Relaxed crystal structures

Zn3TeS2 (Cc), relaxed in HSE06:
{"group": "Cc", "cell": {"a": 6.931, "b": 12.019, "c": 6.92, "beta": 109.3}, "sites": [["Zn", "4a", 0, 0.0815, 0], ["Zn", "4a", 0.036, 0.2358, 0.5024], ["Zn", "4a", 0.0445, 0.3994, 0.0317], ["Te", "4a", 0.4017, 0.0857, 0.1343], ["S", "4a", 0.4002, 0.2567, 0.6366], ["S", "4a", 0.4019, 0.417, 0.1357]]}

SiTeS (P21/c), relaxed in HSE06:
{"group": "P2_1/c", "cell": {"a": 8.127, "b": 8.007, "c": 6.78, "beta": 112.19}, "sites": [["Si", "4e", 0.114, 0.1262, 0.119], ["Te", "4e", 0.2537, 0.1269, 0.5194], ["S", "4e", 0.1701, 0.6144, 0.5199]]}

SiTeS (Pbam), relaxed in HSE06:
{"group": "Pbam", "cell": {"a": 7.367, "b": 10.374, "c": 6.027}, "sites": [["Si", "4e", 0, 0, 0.2653], ["Te", "4g", 0.2096, 0.1104, 0], ["S", "4h", 0.1333, 0.8769, 0.5]]}

Cu2ZnSiTe2S2 (Fmm2), relaxed in HSE06:
{"group": "Fmm2", "cell": {"a": 8.109, "b": 7.857, "c": 11.253}, "sites": [["Cu", "8b", 0.25, 0.25, 0.29], ["Zn", "4a", 0, 0, 0.003], ["Si", "4a", 0, 0, 0.5024], ["Te", "8d", 0.2597, 0, 0.1403], ["S", "8c", 0, 0.2727, 0.891]]}

Zn2SiS4 (I-4), relaxed in HSE06:
{"group": "I-4", "cell": {"a": 5.178, "c": 10.632}, "sites": [["Si", "2a", 0, 0, 0], ["Zn", "2b", 0, 0, 0.5], ["Zn", "2c", 0, 0.5, 0.25], ["S", "8g", 0.2418, 0.2196, 0.1229]]}
